Relaxed structures from a DFT study of interstitial H in amorphous In-Ga oxide (In:Ga = 1:5)

They can include metastable forms and reference structures, such as a clean host or a free molecule. Learned potentials proposed many of the starting structures, and made any amorphous part.

A periodic cell (Ga60HIn12O108, charge +1), relaxed in HSE06:
181
Lattice="12.9709 0 0 0 12.9709 0 0 0 12.9709" pbc="T T T"
O 8.398 0.309 0.007
O 5.816 1.78 0.049
O 7.515 8.293 0.122
O 5.909 11.029 0.064
Ga 0.237 3.313 0.15
O 9.257 10.71 0.234
Ga 6.544 12.895 0.158
O 6.286 5.263 0.33
O 12.864 6.193 0.336
Ga 11.829 7.711 0.33
O 12.758 9.309 0.305
Ga 3.974 1.205 0.385
O 2.416 7.633 0.41
Ga 9.122 1.981 0.52
Ga 4.74 6.255 0.548
O 0.143 11.768 0.499
O 2.854 12.739 0.487
O 10.292 5.341 0.668
Ga 1.13 0.31 0.792
O 1.734 4.258 0.762
O 8.015 3.34 1.056
In 5.953 3.409 1.464
O 12.132 3.568 1.567
Ga 5.079 10.995 1.717
O 5.411 12.825 1.784
O 3.775 2.241 1.927
Ga 11.899 5.43 1.913
Ga 0.047 10.426 1.888
Ga 9.614 10.732 2.04
O 9.966 1.742 2.14
O 4.375 4.898 2.121
O 5.036 7.409 2.062
O 11.312 7.412 2.108
O 0.41 1.178 2.212
Ga 2.817 3.799 2.225
In 8.926 4.83 2.168
In 7.044 8.283 2.238
In 2.81 8.248 2.365
O 3.521 10.225 2.411
Ga 11.777 2.073 2.625
O 8.345 6.732 2.715
O 11.338 10.72 2.668
O 0.901 8.983 2.806
O 8.948 9.209 2.769
O 6.321 10.191 2.807
O 8.703 12.064 2.986
O 0.379 5.972 3.072
O 0.999 11.616 3.063
O 6.216 2.446 3.267
O 10.648 5.138 3.426
In 4.871 0.95 3.538
Ga 9.858 7.684 3.473
Ga 4.806 6.276 3.625
Ga 12.789 7.673 3.572
O 11.388 0.462 3.679
Ga 9.591 0.591 3.679
O 3.038 6.804 3.779
Ga 2.589 11.102 3.786
Ga 0.182 0.085 3.906
Ga 7.292 11.271 3.934
O 2.177 3.929 3.991
O 7.745 4.54 3.957
O 12.173 2.871 4.302
O 3.559 12.522 4.348
O 11.347 8.395 4.434
Ga 1.606 5.726 4.545
O 6.292 7.442 4.495
Ga 7.239 2.964 4.674
O 6.334 12.666 4.691
O 1.342 1.201 4.751
O 8.695 1.781 4.768
Ga 7.622 6.149 4.848
In 11.346 10.394 4.757
Ga 11.344 4.368 4.911
O 5.031 5.149 5.068
O 3.968 2.065 5.155
Ga 0.867 2.929 5.185
O 9.197 7.09 5.2
O 0.759 7.264 5.244
O 2.201 10.346 5.429
O 7.815 10.276 5.364
O 12.489 11.947 5.49
Ga 3.828 3.823 5.56
O 0.052 4.792 5.688
O 9.618 12.538 5.737
Ga 2.885 0.656 5.758
O 2.59 5.21 6.194
In 6.669 8.818 6.298
Ga 8.188 0.94 6.371
O 6.743 2.288 6.353
Ga 5.781 12.17 6.394
O 10.382 4.279 6.523
Ga 1.425 8.36 6.518
O 10.328 9.981 6.51
O 5.233 10.39 6.461
O 7.812 5.533 6.62
O 3.268 8.199 6.608
O 12.926 9.504 6.655
Ga 3.515 10.018 6.741
Ga 9.6 6.118 6.841
Ga 0.831 11.219 6.795
Ga 11.158 12.73 6.816
O 1.585 2.675 6.944
Ga 8.776 11.033 6.875
In 4.219 6.356 6.957
O 11.338 6.859 7.014
O 1.781 12.79 6.954
O 4.321 0.028 7.085
O 11.72 1.524 7.102
Ga 12.913 5.926 7.178
Ga 11.364 8.674 7.288
O 7.38 12.477 7.28
O 4.418 3.87 7.414
Ga 10.501 2.783 7.627
O 5.893 7.385 7.562
O 9.033 1.622 7.882
Ga 5.889 2.888 7.904
O 7.817 9.773 7.934
O 0.938 7.315 8.024
O 2.166 10.294 7.987
O 12.532 12.048 8.043
In 0.628 1.107 8.107
In 2.332 4.156 8.229
O 9.91 11.988 8.26
O 0.191 4.774 8.602
In 7.195 6.114 8.568
O 9.171 6.76 8.615
O 7.136 3.983 8.799
Ga 3.932 0.244 8.88
O 3.321 5.959 8.85
O 11.136 8.893 9.122
O 5.206 1.617 9.15
Ga 8.872 0.285 9.337
O 2.314 0.859 9.447
O 10.35 3.192 9.446
In 11.465 10.97 9.403
Ga 2.066 7.097 9.492
Ga 7.709 10.099 9.691
Ga 8.503 3.247 9.81
Ga 2.326 10.486 9.812
O 3.908 11.539 9.79
O 12.912 1.764 9.973
Ga 10.13 7.561 10.066
O 2.265 3.644 10.25
O 7.764 1.634 10.297
Ga 12.695 5.244 10.317
O 2.685 8.657 10.311
O 8.286 11.714 10.395
O 0.63 10.766 10.47
O 10.269 0.469 10.626
O 10.985 5.922 10.605
O 6.646 6.531 10.582
O 8.585 8.742 10.64
O 6.085 9.721 10.557
Ga 11.273 2.062 10.736
Ga 1.704 1.906 10.84
Ga 5.963 1.751 10.885
O 1.13 6.324 10.918
O 5.569 3.664 11.051
O 8.546 4.477 11.212
Ga 3.741 3.894 11.343
Ga 5.082 11.16 11.278
O 11.029 11.043 11.388
O 5.684 12.923 11.4
Ga 6.493 8.139 11.52
O 12.331 3.945 11.588
Ga 6.815 4.978 11.575
Ga 9.484 12.11 11.831
O 3.395 2.128 11.867
Ga 10.353 4.638 11.964
Ga 3.272 8.575 12.05
O 10.533 8.038 12.066
O 3.384 10.451 12.126
Ga 12.709 10.689 12.054
O 10.294 2.674 12.236
O 3.516 5.45 12.303
O 4.884 7.82 12.367
O 0.769 1.663 12.492
Ga 9.068 9.026 12.453
Ga 1.67 5.979 12.749
H 3.044 11.175 12.724

A periodic cell (Ga60HIn12O108, charge -1), relaxed in r2SCAN:
181
Lattice="12.9709 0 0 0 12.9709 0 0 0 12.9709" pbc="T T T"
O 8.295 0.327 0.035
O 5.803 1.786 0.014
O 7.552 8.251 0.099
O 5.816 10.958 0.058
Ga 6.523 12.824 0.14
O 9.197 10.672 0.225
H 10.761 12.935 0.238
Ga 3.98 1.262 0.339
Ga 0.246 3.033 0.329
O 6.264 5.267 0.337
O 12.845 6.203 0.315
Ga 11.828 7.73 0.307
O 12.782 9.299 0.323
O 2.448 7.557 0.355
Ga 4.701 6.259 0.531
O 0.233 11.739 0.502
Ga 9.097 1.913 0.585
O 10.234 5.439 0.653
O 2.936 12.831 0.716
Ga 1.184 0.298 0.75
O 1.68 4.19 0.759
O 8.004 3.35 1.02
In 5.94 3.408 1.45
O 11.96 3.645 1.532
Ga 4.997 11 1.699
O 0.434 1.606 1.807
O 5.509 12.788 1.808
O 3.877 2.333 1.894
Ga 11.893 5.484 1.886
Ga 0.048 10.462 1.901
O 5.028 7.443 2.043
Ga 9.61 10.717 1.984
O 4.332 4.96 2.115
O 11.305 7.461 2.101
Ga 2.807 3.816 2.195
In 8.934 4.81 2.16
In 7.047 8.305 2.19
O 9.876 1.841 2.287
In 2.777 8.242 2.3
O 3.479 10.216 2.429
Ga 11.753 2.095 2.588
O 11.322 10.709 2.65
O 8.302 6.719 2.751
O 0.907 9.044 2.834
O 8.946 9.225 2.829
O 6.284 10.187 2.788
O 0.385 6.033 3.036
O 0.999 11.729 3.04
O 8.725 12.051 2.974
O 6.268 2.433 3.26
O 11.484 0.413 3.489
In 4.882 0.935 3.479
O 10.642 5.251 3.457
Ga 9.85 7.657 3.494
Ga 4.791 6.318 3.605
Ga 12.766 7.74 3.579
Ga 9.651 0.53 3.738
O 3.028 6.848 3.791
Ga 2.552 11.092 3.797
O 2.143 3.945 3.947
Ga 7.285 11.261 3.889
O 7.844 4.504 3.999
Ga 0.12 12.913 4.152
O 12.112 2.854 4.286
O 3.574 12.498 4.335
Ga 1.591 5.755 4.516
O 6.259 7.443 4.508
O 11.313 8.435 4.46
O 1.335 1.213 4.565
Ga 7.295 2.927 4.66
In 10.988 10.46 4.731
O 6.338 12.669 4.65
Ga 7.597 6.143 4.829
O 8.727 1.692 4.87
Ga 11.311 4.374 4.895
O 5.051 5.14 5.018
O 3.949 2.072 5.059
Ga 0.85 2.928 5.089
O 9.147 7.117 5.237
O 0.74 7.282 5.216
O 7.809 10.268 5.344
O 2.177 10.32 5.444
Ga 3.84 3.82 5.498
O 12.446 11.797 5.519
O 9.789 12.313 5.547
Ga 2.869 0.674 5.692
O 0.041 4.77 5.653
O 2.596 5.196 6.147
O 6.703 2.308 6.345
In 6.662 8.801 6.292
Ga 5.726 12.141 6.316
O 5.195 10.365 6.406
Ga 8.062 0.982 6.452
O 10.36 4.237 6.516
O 7.768 5.505 6.611
Ga 1.401 8.276 6.564
O 10.257 9.862 6.577
O 3.242 8.172 6.677
O 1.607 2.619 6.819
Ga 9.563 6.079 6.838
O 12.952 9.431 6.826
Ga 3.485 10.002 6.785
O 1.687 12.782 6.784
In 4.226 6.328 6.949
Ga 8.738 10.978 6.9
Ga 0.834 11.136 6.852
Ga 11.136 12.659 6.854
O 4.304 0.074 7.013
O 11.693 1.475 7.008
O 11.318 6.787 6.975
Ga 12.846 5.804 7.206
O 7.356 12.431 7.197
Ga 11.357 8.6 7.297
O 4.418 3.834 7.361
Ga 10.501 2.732 7.629
O 5.878 7.381 7.58
O 9.046 1.548 7.898
Ga 5.887 2.897 7.929
In 0.617 1.076 8.036
O 0.927 7.139 8.003
O 7.752 9.776 7.966
O 2.2 10.352 8.057
O 12.532 12.027 8.061
In 2.323 4.085 8.154
O 9.893 11.95 8.209
O 0.133 4.611 8.583
In 7.187 6.096 8.581
O 9.182 6.695 8.623
Ga 3.983 0.23 8.838
O 7.173 3.954 8.786
O 3.343 5.849 8.832
O 5.254 1.6 9.144
O 11.148 8.804 9.137
O 2.343 0.87 9.325
Ga 8.942 0.241 9.446
O 10.361 3.181 9.434
In 11.486 10.902 9.425
Ga 2.045 6.943 9.48
Ga 7.735 10.153 9.74
O 4.02 11.542 9.656
O 12.935 1.861 9.829
Ga 8.528 3.235 9.847
Ga 2.431 10.435 9.947
Ga 10.149 7.488 10.087
O 2.284 3.626 10.178
O 2.648 8.486 10.213
O 7.802 1.615 10.326
Ga 12.675 5.062 10.332
O 0.651 10.732 10.436
O 10.441 0.454 10.547
O 8.413 11.705 10.463
O 10.999 5.827 10.623
O 6.62 6.508 10.573
O 8.571 8.691 10.605
O 6.109 9.719 10.561
Ga 1.709 1.891 10.736
Ga 11.351 2.091 10.772
Ga 5.992 1.709 10.912
O 1.103 6.164 10.895
O 5.59 3.655 11.008
O 8.543 4.504 11.206
Ga 3.758 3.876 11.273
Ga 4.987 11.109 11.281
O 11.07 10.898 11.403
O 5.66 12.882 11.399
Ga 6.513 8.138 11.498
O 12.318 3.79 11.649
Ga 6.811 4.971 11.589
O 3.399 2.11 11.79
O 3.307 10.347 11.792
Ga 3.295 8.529 11.948
Ga 10.342 4.586 12.021
O 10.536 8.001 12.027
Ga 12.789 10.667 12.046
Ga 9.836 12.255 12.088
O 10.204 2.643 12.236
O 0.769 1.515 12.298
O 3.498 5.383 12.29
O 4.903 7.77 12.333
Ga 9.085 9.04 12.388
Ga 1.638 5.895 12.728

A periodic cell (Ga60HIn12O108, charge -1), relaxed in HSE06:
181
Lattice="12.9709 0 0 0 12.9709 0 0 0 12.9709" pbc="T T T"
O 8.281 0.335 0.038
O 5.79 1.794 0.014
O 7.548 8.262 0.089
O 5.806 10.981 0.061
Ga 6.509 12.841 0.143
O 9.221 10.668 0.224
H 10.747 12.945 0.229
Ga 3.967 1.278 0.341
Ga 0.247 3.036 0.332
O 6.256 5.233 0.318
O 12.848 6.213 0.325
Ga 11.817 7.727 0.314
O 12.747 9.308 0.331
O 2.457 7.561 0.357
Ga 4.711 6.242 0.536
O 0.236 11.735 0.507
Ga 9.105 1.91 0.59
Ga 1.174 0.302 0.732
O 10.234 5.426 0.656
O 2.924 12.849 0.705
O 1.676 4.196 0.77
O 8.016 3.338 1.071
In 5.951 3.395 1.451
O 11.965 3.64 1.534
Ga 5.006 11.004 1.707
O 0.423 1.596 1.797
O 5.497 12.794 1.813
O 3.876 2.339 1.896
Ga 11.892 5.475 1.887
Ga 0.036 10.466 1.907
O 5.053 7.43 2.039
Ga 9.612 10.716 1.987
O 4.345 4.957 2.115
O 11.295 7.447 2.104
Ga 2.817 3.825 2.196
In 8.937 4.823 2.167
In 7.055 8.302 2.175
O 9.898 1.805 2.278
In 2.775 8.25 2.294
O 3.494 10.21 2.445
Ga 11.761 2.093 2.597
O 8.3 6.722 2.747
O 11.316 10.723 2.666
O 0.905 9.036 2.81
O 8.944 9.217 2.809
O 6.299 10.181 2.773
O 0.372 6.031 3.045
O 8.727 12.037 2.987
O 0.991 11.713 3.059
O 6.245 2.441 3.271
O 10.644 5.218 3.446
O 11.492 0.426 3.525
In 4.877 0.937 3.483
Ga 9.852 7.668 3.486
Ga 4.796 6.324 3.605
Ga 12.768 7.741 3.573
Ga 9.658 0.517 3.732
O 3.03 6.849 3.762
Ga 2.554 11.094 3.799
O 2.143 3.952 3.943
Ga 7.285 11.248 3.893
O 7.84 4.505 4.002
Ga 0.126 12.91 4.166
O 12.132 2.861 4.289
O 3.563 12.51 4.325
O 11.319 8.453 4.438
Ga 1.594 5.762 4.512
O 6.269 7.438 4.526
O 1.334 1.212 4.579
O 6.314 12.644 4.641
Ga 7.3 2.922 4.651
In 11.012 10.466 4.745
Ga 7.611 6.146 4.831
O 8.709 1.665 4.857
Ga 11.325 4.375 4.894
O 5.035 5.154 5.022
O 3.939 2.076 5.066
Ga 0.865 2.933 5.087
O 9.181 7.085 5.214
O 0.755 7.298 5.198
O 7.795 10.254 5.349
Ga 3.845 3.825 5.504
O 2.183 10.333 5.45
O 12.456 11.796 5.533
O 9.804 12.29 5.553
Ga 2.87 0.669 5.692
O 0.043 4.787 5.654
O 2.598 5.197 6.141
O 6.715 2.322 6.347
In 6.643 8.806 6.303
Ga 5.726 12.132 6.315
O 5.188 10.361 6.42
Ga 8.056 0.987 6.454
O 10.376 4.235 6.516
O 7.788 5.524 6.614
Ga 1.397 8.272 6.562
O 10.259 9.848 6.571
O 3.235 8.174 6.673
O 1.586 2.637 6.829
Ga 9.578 6.082 6.835
O 12.961 9.434 6.836
Ga 3.478 9.999 6.787
O 1.686 12.793 6.793
Ga 8.745 10.971 6.891
Ga 0.843 11.141 6.867
Ga 11.138 12.653 6.864
O 4.304 0.06 7.013
O 11.691 1.464 7.025
In 4.214 6.334 6.95
O 11.325 6.795 6.984
Ga 12.843 5.801 7.213
O 7.36 12.428 7.174
Ga 11.366 8.605 7.304
O 4.415 3.837 7.361
Ga 10.502 2.729 7.626
O 5.88 7.362 7.567
O 9.053 1.54 7.888
Ga 5.884 2.905 7.928
In 0.616 1.083 8.038
O 0.925 7.139 7.997
O 7.746 9.786 7.964
O 2.209 10.358 8.065
O 12.535 12.022 8.07
In 2.322 4.089 8.15
O 9.9 11.941 8.21
O 0.138 4.63 8.597
In 7.201 6.104 8.572
O 9.189 6.701 8.621
Ga 3.972 0.23 8.834
O 7.17 3.964 8.782
O 3.325 5.854 8.816
O 5.248 1.598 9.131
O 11.154 8.81 9.14
O 2.339 0.878 9.323
Ga 8.95 0.24 9.439
O 10.35 3.177 9.427
In 11.498 10.896 9.424
Ga 2.03 6.939 9.481
Ga 7.738 10.156 9.738
O 4.008 11.553 9.671
O 12.93 1.859 9.829
Ga 8.522 3.235 9.842
Ga 2.433 10.427 9.957
Ga 10.15 7.493 10.088
O 2.297 3.622 10.161
O 2.643 8.474 10.216
O 7.792 1.616 10.301
Ga 12.666 5.066 10.343
O 10.428 0.469 10.549
O 0.658 10.718 10.453
O 8.415 11.709 10.454
O 10.991 5.827 10.63
O 6.637 6.51 10.562
O 8.58 8.701 10.601
O 6.118 9.725 10.571
Ga 1.704 1.9 10.73
Ga 11.344 2.097 10.767
Ga 5.989 1.705 10.895
O 1.102 6.157 10.901
O 5.58 3.648 10.993
O 8.53 4.488 11.21
Ga 3.752 3.877 11.274
Ga 4.987 11.115 11.283
O 11.078 10.923 11.388
O 5.654 12.893 11.401
Ga 6.511 8.135 11.493
O 12.312 3.789 11.648
Ga 6.797 4.965 11.567
O 3.382 2.124 11.799
O 3.323 10.326 11.785
Ga 3.306 8.513 11.941
Ga 10.331 4.582 12.022
O 10.53 8.001 12.03
Ga 12.78 10.668 12.052
Ga 9.825 12.259 12.075
O 10.198 2.648 12.234
O 0.768 1.528 12.294
O 3.493 5.375 12.302
O 4.907 7.743 12.323
Ga 9.083 9.043 12.383
Ga 1.637 5.899 12.736

A periodic cell (Ga60HIn12O108, charge -1), relaxed in r2SCAN:
181
Lattice="12.9709 0 0 0 12.9709 0 0 0 12.9709" pbc="T T T"
O 8.418 0.274 0.028
O 5.808 10.989 0.032
O 5.846 1.76 0.052
O 7.437 8.265 0.102
H 2.034 8.956 0.215
O 9.178 10.66 0.188
Ga 6.548 12.835 0.158
Ga 3.991 1.261 0.348
Ga 0.239 2.969 0.348
O 6.135 5.323 0.367
O 12.851 6.194 0.361
Ga 11.793 7.697 0.351
O 12.618 9.34 0.36
O 0.169 11.765 0.529
Ga 9.057 1.975 0.559
Ga 4.485 6.277 0.605
O 10.233 5.446 0.685
Ga 1.216 0.262 0.806
O 1.69 4.061 0.786
O 2.975 12.826 0.82
O 7.976 3.394 1.021
O 2.676 6.764 1.009
In 5.904 3.455 1.474
O 11.96 3.64 1.546
Ga 5.005 11.004 1.689
O 0.369 1.555 1.806
O 5.59 12.77 1.844
O 3.883 2.331 1.89
Ga 11.912 5.473 1.933
Ga 0.004 10.464 1.93
Ga 9.569 10.704 1.973
O 5.073 7.426 2.133
O 9.887 1.782 2.212
In 8.925 4.832 2.19
O 11.299 7.447 2.152
In 7.012 8.283 2.244
Ga 2.816 3.821 2.252
O 4.373 4.894 2.27
In 2.771 8.247 2.375
O 3.494 10.226 2.455
Ga 11.742 2.119 2.626
O 11.274 10.771 2.655
O 8.31 6.729 2.769
O 0.875 9.053 2.849
O 8.937 9.21 2.802
O 6.29 10.198 2.788
O 0.982 11.748 3.042
O 8.71 12.049 2.97
O 0.351 6.034 3.134
O 6.309 2.422 3.242
In 4.898 0.955 3.469
O 10.634 5.228 3.472
Ga 9.852 7.656 3.51
O 11.459 0.455 3.554
Ga 12.76 7.754 3.641
Ga 9.624 0.543 3.705
Ga 4.783 6.318 3.657
Ga 2.557 11.129 3.789
Ga 7.26 11.28 3.899
O 2.129 3.982 3.991
O 7.825 4.53 4.027
O 3.063 6.926 3.968
Ga 0.115 12.94 4.167
O 12.11 2.89 4.311
O 3.573 12.544 4.311
O 1.327 1.26 4.535
O 11.298 8.479 4.484
Ga 1.614 5.801 4.571
O 6.297 7.484 4.571
Ga 7.284 2.944 4.664
In 10.934 10.496 4.734
O 6.361 12.707 4.679
O 8.732 1.716 4.837
Ga 11.318 4.41 4.936
Ga 7.598 6.158 4.884
O 3.952 2.126 5.026
Ga 0.849 2.965 5.115
O 5.075 5.189 5.108
O 9.184 7.091 5.251
O 0.723 7.304 5.292
O 7.824 10.287 5.342
O 2.18 10.363 5.44
Ga 3.859 3.854 5.538
O 12.416 11.807 5.513
O 9.745 12.344 5.595
Ga 2.865 0.728 5.662
O 0.032 4.782 5.725
O 2.597 5.216 6.202
O 6.723 2.323 6.349
In 6.642 8.824 6.29
Ga 5.718 12.175 6.333
Ga 8.072 0.967 6.405
O 5.186 10.401 6.379
O 10.34 4.26 6.543
O 10.267 9.9 6.61
O 7.755 5.56 6.668
Ga 1.394 8.267 6.662
O 1.66 12.822 6.725
O 1.619 2.629 6.837
O 3.228 8.222 6.778
Ga 3.477 10.05 6.79
Ga 0.829 11.164 6.814
Ga 9.558 6.091 6.886
O 12.964 9.45 6.883
Ga 8.733 11.002 6.912
Ga 11.127 12.682 6.874
O 4.298 0.155 6.959
O 11.69 1.497 7.028
In 4.222 6.37 6.995
O 11.315 6.801 7.027
O 7.35 12.451 7.228
Ga 12.842 5.818 7.278
Ga 11.359 8.619 7.305
O 4.419 3.846 7.394
Ga 10.49 2.754 7.636
O 5.865 7.433 7.635
O 9.046 1.554 7.859
Ga 5.91 2.933 7.927
O 7.746 9.773 7.943
In 0.624 1.087 8.035
O 0.933 7.135 8.099
O 2.189 10.444 8.05
O 12.537 12.049 8.05
In 2.314 4.123 8.171
O 9.901 11.973 8.25
O 0.122 4.599 8.636
In 7.166 6.157 8.646
O 9.181 6.694 8.679
Ga 4.005 0.267 8.788
O 7.176 4.003 8.797
O 3.343 5.871 8.884
O 5.256 1.635 9.129
O 11.183 8.807 9.16
O 2.322 0.747 9.341
Ga 8.917 0.298 9.377
In 11.56 10.883 9.425
O 10.334 3.176 9.451
O 4.195 11.548 9.463
Ga 2.087 6.988 9.593
Ga 7.709 10.068 9.718
O 12.906 1.764 9.868
Ga 8.504 3.297 9.888
Ga 2.454 10.53 9.899
O 2.286 3.523 10.149
Ga 10.167 7.502 10.115
O 7.803 1.647 10.307
O 2.621 8.583 10.276
Ga 12.709 5.064 10.392
O 8.313 11.709 10.386
O 0.623 10.743 10.458
O 10.32 0.481 10.649
O 6.535 6.564 10.643
O 8.661 8.737 10.584
O 6.102 9.695 10.573
Ga 1.717 1.806 10.737
O 11.021 5.826 10.659
Ga 11.326 2.105 10.775
Ga 5.99 1.726 10.898
O 5.626 3.636 11.02
O 1.13 6.155 10.976
Ga 3.773 3.802 11.223
O 8.505 4.565 11.247
Ga 5.05 11.188 11.171
O 11.046 11.028 11.409
O 5.78 12.899 11.372
Ga 6.258 8.148 11.607
O 3.33 10.634 11.628
O 3.481 2.002 11.723
O 12.336 3.747 11.665
Ga 6.751 5.018 11.652
Ga 9.512 12.092 11.827
Ga 10.324 4.625 12.042
O 10.485 7.963 12.082
Ga 3.102 8.85 12.076
Ga 12.754 10.688 12.071
O 10.183 2.678 12.237
O 3.504 5.272 12.209
O 0.838 1.464 12.329
O 4.643 7.893 12.433
Ga 8.999 8.964 12.405
Ga 1.663 5.76 12.815

A periodic cell (Ga60HIn12O108, charge -1), relaxed in HSE06:
181
Lattice="12.9709 0 0 0 12.9709 0 0 0 12.9709" pbc="T T T"
O 8.406 0.283 0.025
O 5.802 11.013 0.033
O 5.832 1.769 0.055
O 7.44 8.278 0.092
H 2.066 8.979 0.242
O 9.206 10.665 0.19
Ga 6.535 12.853 0.161
Ga 3.979 1.274 0.349
O 6.124 5.292 0.348
Ga 0.236 2.971 0.352
O 12.849 6.197 0.367
Ga 11.791 7.695 0.355
O 12.609 9.341 0.362
O 0.176 11.758 0.534
Ga 9.064 1.974 0.571
Ga 4.489 6.264 0.605
O 10.226 5.431 0.688
Ga 1.206 0.267 0.786
O 1.682 4.066 0.798
O 2.961 12.842 0.801
O 2.685 6.786 0.986
O 7.984 3.377 1.077
In 5.906 3.447 1.475
O 11.961 3.631 1.548
Ga 5.014 11.006 1.694
O 0.36 1.545 1.798
O 5.576 12.777 1.846
O 3.878 2.332 1.894
Ga 11.908 5.464 1.932
Ga -0.001 10.463 1.934
Ga 9.575 10.703 1.979
O 5.096 7.409 2.13
O 11.293 7.432 2.15
O 9.91 1.737 2.204
In 8.926 4.842 2.2
In 7.019 8.277 2.227
Ga 2.819 3.822 2.253
O 4.372 4.893 2.259
In 2.767 8.25 2.366
O 3.509 10.218 2.469
Ga 11.748 2.114 2.634
O 11.274 10.776 2.669
O 8.305 6.729 2.77
O 0.874 9.042 2.83
O 8.938 9.197 2.771
O 6.306 10.19 2.77
O 8.711 12.036 2.978
O 0.342 6.031 3.137
O 0.978 11.732 3.059
O 6.275 2.439 3.257
In 4.89 0.957 3.472
O 10.637 5.195 3.461
Ga 9.854 7.667 3.499
O 11.469 0.465 3.587
Ga 12.761 7.751 3.632
Ga 9.634 0.522 3.71
Ga 4.782 6.319 3.653
Ga 2.561 11.128 3.79
O 3.061 6.925 3.941
Ga 7.26 11.267 3.899
O 2.131 3.987 3.991
O 7.83 4.528 4.037
Ga 0.124 12.936 4.174
O 12.127 2.896 4.313
O 3.56 12.555 4.299
O 11.304 8.495 4.457
O 1.325 1.258 4.554
Ga 1.614 5.805 4.566
O 6.31 7.48 4.59
Ga 7.287 2.939 4.655
O 6.333 12.679 4.663
O 8.708 1.682 4.829
In 10.975 10.498 4.752
Ga 11.327 4.409 4.933
Ga 7.617 6.164 4.881
O 3.942 2.128 5.039
Ga 0.859 2.969 5.116
O 5.055 5.2 5.107
O 9.221 7.062 5.228
O 0.733 7.316 5.275
O 7.809 10.275 5.345
O 2.189 10.377 5.446
Ga 3.855 3.859 5.54
O 12.436 11.808 5.527
O 9.774 12.312 5.589
Ga 2.868 0.719 5.662
O 0.03 4.798 5.725
O 2.594 5.219 6.199
In 6.626 8.824 6.298
Ga 5.72 12.161 6.326
Ga 8.058 0.983 6.417
O 6.729 2.342 6.352
O 5.181 10.393 6.397
O 10.356 4.26 6.544
O 10.271 9.884 6.605
O 7.779 5.586 6.671
Ga 1.389 8.261 6.658
O 1.666 12.83 6.742
O 1.592 2.649 6.85
O 3.22 8.217 6.766
Ga 3.472 10.04 6.79
Ga 0.842 11.169 6.828
Ga 9.574 6.099 6.883
O 0.002 9.453 6.885
Ga 8.741 10.994 6.897
Ga 11.131 12.674 6.881
O 4.302 0.138 6.957
O 11.686 1.486 7.044
In 4.21 6.37 6.998
O 11.322 6.815 7.041
O 7.357 12.448 7.197
Ga 12.838 5.817 7.282
Ga 11.371 8.628 7.325
O 4.412 3.855 7.393
Ga 10.493 2.752 7.635
O 5.863 7.413 7.624
O 9.053 1.55 7.854
Ga 5.901 2.946 7.927
O 7.743 9.781 7.941
In 0.621 1.093 8.036
O 0.928 7.138 8.094
O 2.198 10.437 8.059
O 12.539 12.043 8.058
In 2.308 4.129 8.168
O 9.907 11.969 8.249
O 0.123 4.619 8.648
In 7.181 6.167 8.636
O 9.188 6.706 8.681
Ga 3.993 0.268 8.78
O 7.171 4.016 8.792
O 3.32 5.878 8.871
O 5.25 1.635 9.114
O 11.192 8.821 9.172
O 2.319 0.766 9.334
Ga 8.93 0.298 9.375
O 10.323 3.173 9.446
In 11.572 10.889 9.435
O 4.18 11.563 9.479
Ga 2.067 6.983 9.596
Ga 7.715 10.075 9.714
O 12.898 1.764 9.864
Ga 8.496 3.296 9.881
Ga 2.453 10.517 9.91
O 2.294 3.521 10.134
Ga 10.169 7.511 10.119
O 7.793 1.648 10.28
O 2.6 8.57 10.292
Ga 12.695 5.067 10.402
O 8.32 11.715 10.381
O 0.626 10.739 10.471
O 6.553 6.566 10.632
O 8.673 8.755 10.585
O 6.115 9.705 10.579
O 10.309 0.496 10.656
Ga 1.708 1.815 10.731
O 11.008 5.826 10.669
Ga 11.321 2.114 10.774
Ga 5.988 1.724 10.877
O 5.613 3.629 11.002
O 1.123 6.146 10.981
Ga 3.765 3.798 11.223
Ga 5.051 11.196 11.172
O 8.487 4.545 11.251
O 11.058 11.06 11.404
O 5.77 12.912 11.376
Ga 6.735 5.012 11.63
Ga 6.266 8.149 11.598
O 3.345 10.61 11.622
O 3.462 2.013 11.73
O 12.327 3.743 11.662
Ga 9.506 12.101 11.827
Ga 10.306 4.621 12.044
O 10.483 7.968 12.088
Ga 3.117 8.835 12.079
Ga 12.75 10.688 12.078
O 10.174 2.682 12.239
O 3.496 5.259 12.218
O 0.828 1.476 12.323
O 4.655 7.874 12.42
Ga 9.003 8.976 12.404
Ga 1.661 5.759 12.823
